Relaxed point defects in ZrLi2O3 (C2/c)

Each is one defect in a periodic cell, named by the atoms that it adds and removes. Nearby atoms may have rearranged, and its site needn't be the most stable one. Unless it was free, the lattice is the bulk crystal's, which may come from another functional.

One interstitial Zr atom (Li32O48Zr17, charge +3, atomic moments summing to 0.8 μB), loosely relaxed in r2SCAN:
97
Lattice="10.7393 0 0.0534 -4.0954 0 9.9844 3.322 -9.0336 5.0189" pbc="T T T"
Li 2.373 -0.763 1.083
Li 7.158 -0.983 1.672
O 5.835 -3.857 2.422
O 3.008 -2.289 2.419
O 11.196 -3.866 2.477
O 8.28 -2.314 2.584
O 0.162 -0.744 2.552
O 5.538 -0.696 2.562
Zr 3.733 -0.846 3.641
Li 3.915 -6.648 3.719
Li 3.844 -3.893 3.721
Li 9.237 -3.859 3.74
Li 6.477 -2.368 3.697
Li 1.098 -2.24 3.672
Zr 9.178 -0.867 3.714
Li 9.227 -6.733 3.793
Zr 6.567 -5.351 3.751
Zr 11.9 -5.385 3.799
O 4.824 -5.283 4.904
O 4.625 -2.327 4.906
O 2.1 -0.69 4.911
O 4.643 -8.376 5.048
O 9.843 -8.332 5.013
O 12.662 -6.927 5.019
O 7.379 -6.796 4.986
O 10.17 -5.224 4.97
O 1.871 -3.879 5.032
O 10.01 -2.27 5.007
O 7.337 -0.697 5.015
O 7.229 -3.848 5.057
Li 11.511 -8.671 5.377
Li 5.603 -6.857 6.21
Li 8.272 -5.209 6.207
Zr 5.495 -3.813 6.23
Zr 0.137 -3.69 6.193
Li 2.771 -2.435 6.18
Zr 5.532 -0.827 6.186
Li 0.13 -0.724 6.2
Zr 3.002 -8.226 6.262
Zr 8.191 -8.186 6.256
Li 2.713 -5.225 6.332
Li 8.258 -2.438 6.261
Li 10.86 -6.693 6.359
O 11.802 -8.497 7.304
O 6.449 -8.371 7.376
O 3.781 -3.856 7.426
O 9.175 -3.833 7.45
O 1.044 -2.289 7.443
O 3.738 -0.687 7.425
O 3.605 -6.785 7.53
O 9.054 -6.788 7.497
O 0.865 -5.224 7.5
O 6.412 -2.32 7.518
O -1.794 -0.676 7.469
O 6.208 -5.267 7.566
Li 9.828 -8.287 8.717
Li 1.821 -6.662 8.727
Li 7.188 -6.662 8.727
Zr 4.497 -5.339 8.745
Li 1.858 -3.866 8.655
Li 7.206 -3.887 8.733
Li -0.827 -2.275 8.73
Zr 1.798 -0.873 8.726
Zr 9.885 -5.334 8.763
Zr 7.304 -0.873 8.782
Li 4.351 -8.37 8.852
Li 4.55 -2.22 8.868
O 2.75 -5.214 9.919
O 8.147 -5.247 9.93
O 0.11 -0.742 9.876
O 5.547 -0.681 9.861
O 2.485 -8.371 9.968
O 7.874 -8.352 10.047
O 5.279 -6.789 9.999
O 10.713 -6.799 9.985
O -0.173 -3.85 10.025
O -2.69 -2.295 9.955
O 2.712 -2.205 10.006
O 5.199 -3.836 10.057
Zr 6.075 -8.172 11.226
Zr 0.883 -8.148 11.212
Li 3.493 -6.773 11.245
Li 8.834 -6.734 11.201
Li 0.82 -5.177 11.182
Zr -1.92 -3.766 11.214
Zr 3.465 -3.737 11.219
Li 0.714 -2.41 11.209
Li 6.19 -2.365 11.203
Li 6.101 -5.197 11.313
O 4.439 -8.393 12.426
O 9.806 -8.347 12.407
O 1.643 -6.779 12.464
O 7.014 -6.803 12.466
O -1.213 -5.254 12.529
O 4.189 -5.24 12.522
Li 8.157 -8.188 13.395
Li 2.52 -8.361 13.69

O in place of one Li atom (Li31O49Zr16, charge +1), loosely relaxed in r2SCAN:
96
Lattice="10.7393 0 0.0534 -4.0954 0 9.9844 3.322 -9.0336 5.0189" pbc="T T T"
Li 10.229 -2.23 1.3
Li 2.159 -0.659 1.256
Li 7.559 -0.658 1.288
O 5.859 -3.844 2.434
O 3.005 -2.261 2.536
O 8.395 -2.246 2.509
O 0.191 -0.701 2.537
O 11.212 -3.816 2.609
O 5.579 -0.693 2.583
Zr 6.631 -5.379 3.712
Li 4.019 -3.869 3.66
Li 9.364 -3.823 3.716
Li 6.563 -2.17 3.722
Li 1.11 -2.056 3.659
Li 9.236 -6.763 3.815
Li 3.902 -6.674 3.803
Zr 11.911 -5.443 3.803
Zr 3.861 -0.837 3.765
Zr 9.222 -0.824 3.796
O 4.962 -5.217 4.862
O 12.642 -6.891 4.995
O 7.429 -6.773 5.01
O 10.236 -5.191 5.015
O -0.617 -2.275 4.979
O 4.699 -2.272 4.999
O 2.12 -0.708 4.957
O 7.498 -0.718 4.976
O 9.901 -8.362 5.106
O 4.531 -8.33 5.063
O 7.29 -3.821 5.083
O 2.065 -3.859 5.309
Li 5.481 -6.823 6.239
Zr 5.596 -3.716 6.167
Li 0.127 -0.712 6.239
Zr 2.813 -8.16 6.261
Zr 8.183 -8.219 6.289
Li 10.886 -6.821 6.342
Li 8.177 -5.238 6.295
O 2.811 -4.71 6.265
Li 8.178 -2.293 6.29
Li 2.809 -2.159 6.262
Li 5.486 -0.712 6.295
Zr 0.017 -3.717 6.36
O 3.548 -3.859 7.222
O 6.463 -8.364 7.476
O 11.833 -8.328 7.517
O 9.068 -3.823 7.501
O 0.915 -2.271 7.531
O 6.235 -2.273 7.55
O 3.714 -6.893 7.588
O 8.931 -6.775 7.576
O 6.122 -5.19 7.564
O -1.882 -0.714 7.553
O 3.498 -0.709 7.57
O 0.659 -5.216 7.664
Li 4.491 -8.386 8.735
Li 1.724 -6.675 8.72
Li 9.854 -8.374 8.809
Li 7.127 -6.763 8.769
Zr 4.449 -5.441 8.782
Li -0.945 -2.169 8.806
Zr 1.755 -0.836 8.767
Zr 7.135 -0.827 8.79
Zr 9.732 -5.378 8.869
Li 1.606 -3.868 8.861
Li 6.999 -3.823 8.864
Li 4.508 -2.055 8.871
O 2.731 -5.195 9.908
O 0.04 -0.692 9.947
O 5.298 -6.78 10.026
O 5.151 -3.815 9.975
O 2.616 -2.261 9.993
O 5.429 -0.701 9.992
O 2.494 -8.368 10.084
O 7.855 -8.357 10.11
O 10.607 -6.797 10.091
O 8.019 -5.183 10.052
O -0.239 -3.843 10.093
O 7.963 -2.247 10.075
Li 3.432 -6.917 11.246
Li 0.771 -5.208 11.248
Zr 3.478 -3.675 11.23
Zr 0.765 -8.229 11.25
Zr 6.133 -8.229 11.282
Li 8.834 -6.916 11.321
Li 6.132 -5.196 11.285
Zr -1.951 -3.675 11.282
Li 0.76 -2.347 11.256
O 4.412 -8.358 12.455
O 9.776 -8.368 12.481
O 1.656 -6.799 12.473
O 6.968 -6.782 12.541
O 4.247 -5.182 12.514
O -1.207 -5.195 12.606
Li 2.403 -8.372 13.765
Li 7.77 -8.387 13.835

O in place of one Li atom (Li31O49Zr16, charge +3), loosely relaxed in r2SCAN:
96
Lattice="10.7393 0 0.0534 -4.0954 0 9.9844 3.322 -9.0336 5.0189" pbc="T T T"
Li 10.228 -2.238 1.298
Li 2.15 -0.65 1.26
Li 7.567 -0.649 1.285
O 5.849 -3.844 2.451
O 3.006 -2.264 2.536
O 8.392 -2.255 2.516
O 0.196 -0.693 2.527
O 11.206 -3.83 2.583
O 5.576 -0.697 2.585
Li 4.072 -3.846 3.601
Li 1.101 -2.037 3.623
Zr 6.608 -5.401 3.711
Li 9.359 -3.813 3.707
Li 6.597 -2.15 3.689
Li 9.207 -6.778 3.803
Li 3.879 -6.696 3.787
Zr 11.893 -5.477 3.754
Zr 3.862 -0.832 3.76
Zr 9.224 -0.814 3.779
O 4.902 -5.191 4.889
O 12.65 -6.874 4.99
O 7.414 -6.764 5.024
O 10.271 -5.17 5.017
O -0.596 -2.265 4.962
O 4.637 -2.297 5.042
O 2.111 -0.719 4.953
O 7.499 -0.727 4.973
O 9.903 -8.36 5.097
O 4.533 -8.327 5.066
O 7.301 -3.813 5.084
O 2.169 -3.9 5.334
Zr 5.663 -3.684 6.177
Li 0.176 -0.696 6.183
Zr 8.181 -8.219 6.287
Zr 2.812 -8.148 6.263
Li 5.477 -6.831 6.266
Li 10.886 -6.836 6.316
Li 8.185 -5.267 6.284
O 2.802 -4.685 6.272
Li 8.178 -2.232 6.288
Li 2.812 -2.099 6.264
Li 5.441 -0.699 6.347
Zr -0.045 -3.683 6.353
O 3.45 -3.9 7.198
O 6.46 -8.359 7.485
O 11.831 -8.328 7.516
O 9.056 -3.816 7.495
O 0.984 -2.297 7.488
O 3.711 -6.874 7.594
O 8.946 -6.763 7.555
O 0.721 -5.191 7.639
O 6.088 -5.169 7.566
O 6.218 -2.264 7.567
O -1.879 -0.729 7.552
O 3.509 -0.715 7.574
Li 4.506 -8.395 8.714
Li 1.745 -6.697 8.74
Li 9.863 -8.385 8.803
Li 7.155 -6.779 8.78
Zr 4.464 -5.473 8.828
Li -0.978 -2.154 8.838
Zr 1.758 -0.831 8.773
Zr 7.134 -0.816 8.803
Zr 9.753 -5.399 8.869
Li 1.548 -3.842 8.93
Li 6.995 -3.812 8.876
Li 4.518 -2.036 8.904
O 2.722 -5.188 9.912
O 0.041 -0.701 9.943
O 5.312 -6.79 10.043
O 8.051 -5.205 10.028
O 5.154 -3.827 9.999
O 2.614 -2.264 9.994
O 5.425 -0.693 10
O 2.492 -8.361 10.079
O 7.86 -8.368 10.11
O 10.624 -6.801 10.078
O -0.226 -3.842 10.078
O 7.967 -2.256 10.065
Zr 3.466 -3.662 11.238
Zr 6.134 -8.253 11.28
Zr 0.763 -8.247 11.255
Li 3.429 -6.947 11.278
Li 8.838 -6.944 11.29
Li 0.765 -5.225 11.256
Li 6.122 -5.201 11.29
Zr -1.941 -3.66 11.275
Li 0.763 -2.318 11.259
O 4.409 -8.369 12.454
O 9.774 -8.363 12.486
O 1.643 -6.804 12.487
O 6.951 -6.791 12.522
O 4.217 -5.204 12.536
O -1.2 -5.187 12.603
Li 2.396 -8.388 13.768
Li 7.758 -8.393 13.855

O in place of one Li atom (Li31O49Zr16, charge -1), loosely relaxed in r2SCAN:
96
Lattice="10.7393 0 0.0534 -4.0954 0 9.9844 3.322 -9.0336 5.0189" pbc="T T T"
Li 2.159 -0.652 1.252
Li 7.527 -0.682 1.289
O 5.825 -3.814 2.447
O 11.162 -3.835 2.492
O 8.355 -2.259 2.524
O 2.979 -2.237 2.501
O 0.136 -0.732 2.541
O 5.568 -0.688 2.58
Zr 3.812 -0.812 3.75
Li 3.848 -6.693 3.785
Li 9.225 -6.682 3.785
Zr 11.928 -5.353 3.848
Zr 6.541 -5.308 3.767
Li 3.765 -3.842 3.838
Li 9.266 -3.836 3.754
Li 1.115 -2.209 3.757
Li 6.489 -2.194 3.754
Zr 9.17 -0.835 3.771
O 12.655 -6.918 4.92
O 4.844 -5.204 4.929
O 2.109 -0.666 4.944
O 4.532 -8.327 5.033
O 7.365 -6.768 5.02
O 10.178 -5.221 5
O 1.796 -3.741 4.985
O 4.651 -2.258 4.997
O 7.453 -0.655 4.964
O 9.919 -8.352 5.094
O 7.223 -3.815 5.084
O 9.991 -2.257 5.06
Zr 2.806 -8.176 6.239
Li 5.592 -6.847 6.16
Zr 0.152 -3.704 6.244
Li 5.553 -0.678 6.219
Zr 8.211 -8.211 6.274
Li 10.883 -6.846 6.298
Li 8.178 -5.174 6.272
Zr 5.459 -3.698 6.266
Li 2.811 -2.363 6.254
Li 8.172 -2.371 6.273
Li 0.026 -0.695 6.326
O 6.503 -8.359 7.427
O 2.994 -6.335 7.434
O 11.803 -8.371 7.463
O 4.251 -7.163 7.544
O 8.984 -6.766 7.547
O 9.113 -3.809 7.471
O 0.962 -2.257 7.499
O 6.362 -2.236 7.488
O -1.827 -0.655 7.528
O 0.733 -5.171 7.607
O 6.188 -5.168 7.592
O 3.85 -3.672 7.553
O 3.515 -0.653 7.573
Zr 4.424 -5.317 8.735
Li 1.817 -3.843 8.698
Li 4.494 -2.182 8.745
Zr 1.803 -0.821 8.742
Li 9.795 -8.334 8.819
Li 7.102 -6.693 8.754
Li 1.628 -6.63 8.791
Zr 9.771 -5.299 8.797
Li 7.104 -3.813 8.783
Li -0.894 -2.181 8.768
Zr 7.166 -0.811 8.756
Li 4.309 -8.458 8.978
O 0.068 -0.676 9.918
O 2.5 -8.34 10.041
O 10.653 -6.749 10.045
O 2.728 -5.183 9.967
O 8.062 -5.181 9.995
O -2.751 -2.236 9.974
O 2.608 -2.242 10.016
O 5.463 -0.691 9.969
O 7.852 -8.332 10.08
O 5.272 -6.729 10.078
O -0.24 -3.81 10.073
O 5.17 -3.84 10.059
Zr 0.767 -8.181 11.235
Zr 3.453 -3.688 11.243
Li 0.751 -2.337 11.239
Zr 6.131 -8.172 11.278
Li 3.472 -6.805 11.263
Li 8.804 -6.841 11.304
Li 0.719 -5.158 11.275
Li 6.13 -5.198 11.273
Zr -1.966 -3.673 11.256
Li 6.121 -2.279 11.274
O 4.399 -8.34 12.461
O 9.789 -8.34 12.452
O 1.612 -6.755 12.482
O 6.958 -6.744 12.513
O -1.215 -5.186 12.559
O 4.173 -5.185 12.571
Li 2.465 -8.335 13.724
Li 7.792 -8.355 13.78

O in place of one Li atom (Li31O49Zr16, charge -3), loosely relaxed in r2SCAN:
96
Lattice="10.7393 0 0.0534 -4.0954 0 9.9844 3.322 -9.0336 5.0189" pbc="T T T"
Li 7.825 -0.586 1.111
Li 10.256 -2.119 1.35
Li 2.007 -0.677 1.387
O 5.9 -3.767 2.354
O 11.174 -3.807 2.517
O 3.028 -2.257 2.482
O 8.462 -2.227 2.501
O 0.237 -0.666 2.553
O 5.546 -0.674 2.607
Li 4.093 -3.77 3.37
Li 9.438 -3.762 3.608
Li 3.929 -6.629 3.713
Zr 6.653 -5.304 3.688
Zr 9.215 -0.728 3.741
Li 9.331 -6.674 3.802
Li 1.1 -2.209 3.81
Li 6.541 -2.202 3.825
Zr 3.831 -0.849 3.784
Zr 11.999 -5.309 3.879
O 4.815 -5.072 4.444
O 7.453 -0.673 4.944
O 7.32 -6.788 5.036
O 12.638 -6.836 5.037
O 10.196 -5.211 4.956
O 1.757 -3.716 5.03
O 4.612 -2.302 5.018
O 10.014 -2.287 4.984
O 2.143 -0.688 4.974
O 4.576 -8.327 5.117
O 9.916 -8.309 5.081
O 7.092 -3.881 5.147
Li 5.695 -7.033 6.148
Zr 5.171 -4.042 6.162
Zr 0.051 -3.695 6.217
Li 2.752 -2.359 6.196
Zr 8.226 -8.23 6.297
Li 10.919 -6.846 6.287
Li 7.903 -2.448 6.345
Zr 3.002 -7.816 6.423
Li -0.016 -0.759 6.418
Li 5.378 -0.845 6.364
Li 7.917 -5.14 6.465
O 4.185 -6.023 6.572
O 6.467 -8.359 7.447
O 11.802 -8.313 7.456
O 9.082 -3.815 7.475
O 0.923 -2.238 7.487
O 8.944 -6.763 7.575
O 0.725 -5.19 7.587
O 6.248 -5.135 7.631
O 3.707 -3.678 7.577
O 6.239 -2.232 7.559
O -1.91 -0.686 7.64
O 3.545 -0.641 7.574
O 3.211 -7.205 8.357
Zr 4.306 -5.521 8.602
Li 1.923 -3.819 8.55
Li 4.488 -2.268 8.63
Zr 1.811 -0.809 8.722
Li 1.543 -6.592 8.787
Li 7.08 -6.64 8.77
Zr 9.765 -5.296 8.804
Li -0.958 -2.14 8.772
Zr 7.021 -0.818 8.837
Li 9.762 -8.348 8.873
Li 6.847 -3.792 8.851
Li 4.352 -8.487 9.034
O 2.674 -5.112 9.932
O 0.106 -0.684 9.923
O -0.069 -6.764 9.993
O 5.343 -6.766 10.012
O 8.061 -5.195 10.012
O 5.193 -3.868 10.005
O 2.663 -2.183 9.987
O 7.886 -8.361 10.099
O -0.261 -3.794 10.05
O 7.925 -2.219 10.094
O 5.429 -0.602 10.057
O 2.474 -8.56 10.306
Li 0.946 -5.16 11.074
Li 3.405 -6.959 11.227
Li 6.103 -5.184 11.231
Zr -1.987 -3.671 11.234
Zr 3.547 -3.641 11.157
Li 0.814 -2.319 11.177
Zr 0.727 -8.259 11.298
Zr 6.178 -8.145 11.287
Li 8.838 -6.809 11.348
O 1.678 -6.788 12.435
O 4.45 -8.324 12.454
O 9.746 -8.303 12.535
O 6.986 -6.733 12.543
O -1.244 -5.192 12.499
O 4.261 -5.144 12.508
Li 2.319 -8.361 13.852
Li 7.818 -8.305 13.864

O in place of one Li atom (Li31O49Zr16, charge +2, atomic moments summing to 0.9 μB), loosely relaxed in r2SCAN:
96
Lattice="10.7393 0 0.0534 -4.0954 0 9.9844 3.322 -9.0336 5.0189" pbc="T T T"
Li 10.228 -2.231 1.298
Li 2.15 -0.654 1.261
Li 7.567 -0.654 1.284
O 5.847 -3.846 2.447
O 3.01 -2.267 2.536
O 8.395 -2.25 2.511
O 0.2 -0.693 2.527
O 11.206 -3.821 2.594
O 5.584 -0.698 2.582
Li 4.078 -3.854 3.6
Li 1.1 -2.042 3.623
Zr 6.615 -5.394 3.712
Li 9.371 -3.816 3.7
Li 6.598 -2.153 3.697
Li 9.208 -6.778 3.8
Li 3.884 -6.689 3.79
Zr 11.891 -5.473 3.757
Zr 3.871 -0.837 3.759
Zr 9.229 -0.815 3.785
O 4.923 -5.191 4.89
O 12.646 -6.874 4.997
O 7.419 -6.767 5.021
O 10.26 -5.17 5.015
O -0.595 -2.264 4.96
O 4.663 -2.287 5.032
O 2.117 -0.722 4.954
O 7.504 -0.725 4.975
O 9.898 -8.364 5.098
O 4.531 -8.324 5.063
O 7.314 -3.811 5.079
O 2.147 -3.901 5.344
Zr 5.664 -3.694 6.167
Li 0.174 -0.706 6.189
Zr 2.812 -8.153 6.263
Zr 8.179 -8.222 6.293
Li 5.475 -6.819 6.257
Li 10.886 -6.822 6.327
Li 8.184 -5.262 6.286
O 2.808 -4.691 6.267
Li 8.181 -2.241 6.289
Li 2.811 -2.106 6.264
Li 5.445 -0.707 6.341
Zr -0.043 -3.691 6.36
O 3.476 -3.902 7.184
O 6.459 -8.362 7.486
O 11.832 -8.326 7.518
O 9.047 -3.813 7.5
O 0.957 -2.288 7.496
O 3.715 -6.874 7.587
O 8.941 -6.765 7.562
O 0.695 -5.19 7.638
O 6.098 -5.169 7.569
O 6.217 -2.265 7.567
O -1.883 -0.725 7.552
O 3.506 -0.72 7.572
Li 4.517 -8.396 8.709
Li 1.737 -6.688 8.737
Li 9.869 -8.382 8.8
Li 7.152 -6.777 8.782
Zr 4.468 -5.471 8.825
Li -0.976 -2.154 8.831
Zr 1.749 -0.838 8.765
Zr 7.131 -0.815 8.797
Zr 9.744 -5.393 8.871
Li 1.542 -3.852 8.928
Li 6.987 -3.816 8.883
Li 4.52 -2.041 8.904
O 2.723 -5.188 9.907
O 0.038 -0.699 9.946
O 5.308 -6.791 10.042
O 8.034 -5.196 10.043
O 5.153 -3.82 9.989
O 2.609 -2.265 9.992
O 5.42 -0.693 10.001
O 2.493 -8.364 10.083
O 7.858 -8.367 10.112
O 10.619 -6.8 10.081
O -0.224 -3.844 10.081
O 7.965 -2.25 10.07
Zr 3.471 -3.671 11.237
Zr 0.763 -8.242 11.257
Zr 6.133 -8.25 11.283
Li 3.427 -6.941 11.272
Li 8.838 -6.939 11.295
Li 0.764 -5.223 11.255
Li 6.126 -5.198 11.288
Zr -1.948 -3.673 11.274
Li 0.762 -2.33 11.257
O 4.407 -8.366 12.454
O 9.772 -8.366 12.483
O 1.646 -6.8 12.487
O 6.954 -6.791 12.526
O 4.229 -5.194 12.524
O -1.2 -5.188 12.607
Li 2.39 -8.384 13.771
Li 7.745 -8.395 13.861

O in place of one Li atom (Li31O49Zr16, charge -2, atomic moments summing to 0.9 μB), loosely relaxed in r2SCAN:
96
Lattice="10.7393 0 0.0534 -4.0954 0 9.9844 3.322 -9.0336 5.0189" pbc="T T T"
Li 7.749 -0.673 1.145
Li 10.219 -2.201 1.321
Li 2.143 -0.611 1.295
O 5.856 -3.819 2.425
O 11.144 -3.828 2.51
O 8.385 -2.274 2.504
O 2.975 -2.237 2.526
O 0.131 -0.721 2.564
O 5.609 -0.708 2.586
Li 9.309 -3.829 3.688
Li 6.506 -2.217 3.708
Zr 3.856 -0.815 3.747
Li 3.852 -6.682 3.798
Li 9.222 -6.678 3.769
Zr 6.551 -5.298 3.755
Li 1.126 -2.188 3.782
Zr 9.147 -0.827 3.757
Zr 11.926 -5.367 3.858
Li 3.744 -3.846 3.869
O 12.68 -6.9 4.934
O 4.853 -5.202 4.922
O 2.13 -0.674 4.933
O 4.541 -8.298 5.037
O 7.401 -6.774 5.007
O 10.168 -5.223 4.996
O 1.778 -3.741 4.99
O 4.651 -2.272 4.999
O 7.442 -0.65 4.972
O 9.979 -8.372 5.053
O 7.223 -3.811 5.084
O 9.979 -2.241 5.06
Li 5.652 -6.871 6.158
Zr 0.105 -3.692 6.233
Li 2.798 -2.378 6.214
Zr 8.29 -8.233 6.258
Li 8.158 -5.179 6.272
Zr 5.468 -3.697 6.28
Li 8.148 -2.34 6.313
Li -0.001 -0.692 6.334
Li 5.506 -0.678 6.27
Zr 2.898 -8.012 6.37
Li 10.952 -6.801 6.362
O 6.613 -8.403 7.4
O 2.756 -6.203 7.423
O 11.803 -8.358 7.475
O 8.993 -6.762 7.546
O 9.078 -3.786 7.468
O 3.831 -3.703 7.527
O 0.968 -2.258 7.467
O 6.324 -2.219 7.513
O -1.855 -0.653 7.548
O 4.468 -7.299 7.576
O 6.185 -5.179 7.577
O 0.648 -5.129 7.619
O 3.53 -0.661 7.555
Zr 4.336 -5.476 8.607
Li 1.916 -3.886 8.566
Li 7.05 -6.724 8.695
Li 4.492 -2.246 8.724
Zr 1.817 -0.851 8.717
Li 9.821 -8.324 8.813
Li 1.577 -6.603 8.829
Zr 9.713 -5.271 8.816
Li -0.949 -2.159 8.78
Zr 7.102 -0.778 8.816
Li 6.914 -3.835 8.9
Li 4.294 -8.496 8.999
O 0.105 -0.686 9.907
O 2.717 -5.213 9.959
O 8.017 -5.163 10.022
O 5.178 -3.865 10.013
O 2.645 -2.269 9.974
O -2.774 -2.203 10.015
O 5.443 -0.67 10.015
O 2.485 -8.349 10.06
O 7.858 -8.325 10.082
O 5.251 -6.737 10.091
O 10.627 -6.737 10.059
O -0.278 -3.798 10.089
Li 6.141 -5.207 11.214
Li 0.742 -5.148 11.248
Zr 3.508 -3.723 11.185
Li 0.796 -2.366 11.222
Zr 0.756 -8.187 11.254
Zr 6.13 -8.169 11.266
Li 3.469 -6.821 11.252
Li 8.805 -6.841 11.315
Zr -1.986 -3.65 11.28
O 4.401 -8.357 12.449
O 9.774 -8.328 12.465
O 1.613 -6.755 12.487
O 6.954 -6.746 12.516
O -1.224 -5.174 12.571
O 4.188 -5.196 12.559
Li 2.455 -8.339 13.746
Li 7.743 -8.353 13.869

O in place of one Zr atom (Li32O49Zr15, charge -2), loosely relaxed in r2SCAN:
96
Lattice="10.7393 0 0.0534 -4.0954 0 9.9844 3.322 -9.0336 5.0189" pbc="T T T"
Li 2.204 -0.642 1.184
Li 7.307 -0.63 1.476
O 10.139 -0.028 1.484
O 0.295 -0.82 2.315
O 11.206 -3.783 2.439
O 5.8 -3.824 2.483
O 3.027 -2.259 2.509
O 8.327 -2.205 2.554
O 5.534 -0.67 2.572
Zr 9.144 -0.614 3.602
Li 9.191 -6.582 3.805
Zr 6.479 -5.35 3.785
Zr 11.911 -5.357 3.822
Li 3.813 -3.858 3.809
Li 9.221 -3.729 3.777
Li 1.162 -2.308 3.81
Li 6.579 -2.194 3.848
Zr 3.834 -0.828 3.773
Li 3.711 -6.845 3.986
O 4.831 -8.338 4.862
O 10.139 -5.116 4.94
O -0.651 -2.195 4.931
O 2.078 -0.643 4.907
O 12.664 -6.75 4.975
O 7.483 -6.722 4.963
O 4.794 -5.221 4.994
O 1.86 -3.791 5.039
O 4.624 -2.267 5.042
O 7.55 -0.724 4.982
O 9.926 -8.352 5.144
O 7.203 -3.799 5.1
Li 0.213 -0.662 6.064
Zr 0.11 -3.647 6.196
Li 8.256 -2.22 6.185
Zr 8.148 -8.137 6.285
Li 5.061 -7.051 6.261
Li 11.201 -7.015 6.319
Li 2.772 -5.528 6.289
Li 8.202 -5.156 6.268
Zr 5.517 -3.669 6.32
Li 2.81 -2.447 6.261
Li 5.371 -0.668 6.492
O 6.419 -8.354 7.459
O 0.834 -5.211 7.528
O 3.765 -3.795 7.48
O 9.169 -3.807 7.472
O 1.01 -2.262 7.49
O -1.833 -0.721 7.481
O 3.665 -6.745 7.632
O 8.842 -6.702 7.585
O 6.214 -5.116 7.645
O 6.228 -2.197 7.611
O 3.57 -0.625 7.648
O 11.4 -8.239 7.776
Li 4.561 -8.245 8.606
Li 1.87 -6.757 8.563
Li 1.768 -3.837 8.746
Li 4.42 -2.311 8.701
Li -0.89 -2.23 8.716
Li 7.158 -6.582 8.76
Zr 9.873 -5.367 8.768
Zr 4.445 -5.35 8.762
Li 7.165 -3.766 8.796
Zr 1.786 -0.805 8.757
Zr 7.298 -0.717 8.832
Li 9.807 -8.368 8.857
O -2.673 -2.268 9.932
O 0.08 -0.665 9.938
O 2.505 -8.312 10.002
O 5.351 -6.73 10.048
O 2.732 -5.163 9.977
O 8.129 -5.176 9.967
O -0.16 -3.832 10.022
O 2.6 -2.242 10.017
O 7.874 -8.379 10.133
O 10.591 -6.752 10.142
O 5.17 -3.776 10.127
O 5.591 -0.805 10.306
Zr 0.785 -8.207 11.22
Li 0.798 -5.208 11.222
Zr -1.891 -3.701 11.227
Li 6.175 -2.505 11.247
Zr 6.146 -8.17 11.283
Li 3.427 -6.826 11.257
Li 8.88 -6.83 11.32
Li 6.143 -5.184 11.279
Zr 3.446 -3.671 11.279
Li 0.762 -2.309 11.259
O 4.417 -8.361 12.428
O 1.702 -6.774 12.426
O 9.815 -8.343 12.508
O 6.917 -6.718 12.509
O -1.209 -5.185 12.542
O 4.149 -5.148 12.596
Li 2.411 -8.346 13.748
Li 7.723 -8.273 14.046

O in place of one Zr atom (Li32O49Zr15, charge -4), loosely relaxed in r2SCAN:
96
Lattice="10.7393 0 0.0534 -4.0954 0 9.9844 3.322 -9.0336 5.0189" pbc="T T T"
Li 7.951 -0.513 1.09
Li 1.857 -0.482 1.396
O -0.174 -0.767 1.801
O 11.209 -3.757 2.428
O 5.761 -3.858 2.489
O 3.072 -2.285 2.497
O 8.294 -2.25 2.594
O 5.502 -0.668 2.608
O 0.652 -0.72 3.049
Zr 9.296 -0.666 3.59
Li 3.954 -3.834 3.659
Li 9.204 -6.631 3.823
Zr 6.484 -5.403 3.782
Zr 11.908 -5.326 3.817
Li 1.165 -2.336 3.847
Li 6.597 -2.092 3.791
Zr 3.788 -0.809 3.773
Li 9.044 -3.738 3.899
Li 3.721 -6.808 3.972
O 4.747 -8.298 4.902
O 10.127 -5.129 4.944
O 7.537 -0.702 4.945
O 7.469 -6.744 4.996
O 12.685 -6.707 4.955
O 4.787 -5.215 4.973
O 4.654 -2.248 5.004
O 2.138 -0.69 5.036
O 9.936 -8.348 5.105
O 1.816 -3.779 5.064
O 7.229 -3.842 5.064
O 10.002 -2.232 5.066
Li 0.184 -0.666 6.132
Zr 0.068 -3.658 6.223
Zr 8.194 -8.199 6.29
Li 5.078 -6.986 6.266
Li 11.269 -6.989 6.31
Li 2.805 -5.476 6.257
Li 8.177 -5.206 6.278
Zr 5.542 -3.642 6.277
Li 2.801 -2.364 6.259
Li 8.173 -2.186 6.265
Li 5.417 -0.663 6.384
O 6.445 -8.314 7.472
O 0.826 -5.212 7.541
O 9.124 -3.842 7.492
O 3.802 -3.749 7.451
O 0.945 -2.25 7.497
O 6.361 -2.209 7.452
O -1.884 -0.705 7.523
O 3.497 -0.662 7.545
O 3.671 -6.686 7.623
O 8.902 -6.737 7.572
O 6.223 -5.105 7.623
O 11.606 -8.29 7.67
Li 1.908 -6.788 8.566
Li 7.351 -3.742 8.615
Li 9.965 -8.409 8.724
Li 4.479 -8.085 8.748
Li 7.148 -6.618 8.744
Li 4.47 -2.182 8.669
Li -1.008 -2.114 8.693
Zr 1.791 -0.814 8.746
Zr 9.877 -5.397 8.8
Zr 4.443 -5.276 8.756
Li 1.672 -3.827 8.836
Zr 7.032 -0.674 8.985
O 5.23 -0.841 9.739
O 0.093 -0.666 9.927
O 5.319 -6.724 10.025
O 2.721 -5.165 9.969
O 8.133 -5.184 9.952
O -0.168 -3.845 10.029
O 2.518 -2.295 9.997
O 7.999 -2.282 9.951
O 2.502 -8.295 10.057
O 7.845 -8.343 10.117
O 10.604 -6.779 10.119
O 5.124 -3.808 10.17
Li 6.099 -2.474 11.133
Li 3.372 -6.823 11.245
Zr -1.926 -3.661 11.198
Li 0.733 -2.28 11.244
Zr 0.766 -8.301 11.255
Zr 6.133 -8.158 11.284
Li 8.885 -6.84 11.302
Li 0.745 -5.254 11.26
Li 6.076 -5.164 11.319
Zr 3.404 -3.651 11.294
O 4.41 -8.338 12.446
O 1.649 -6.779 12.44
O 9.748 -8.314 12.492
O 6.91 -6.703 12.52
O -1.219 -5.17 12.52
O 4.12 -5.177 12.594
Li 2.294 -8.413 13.827
Li 7.826 -8.285 13.908
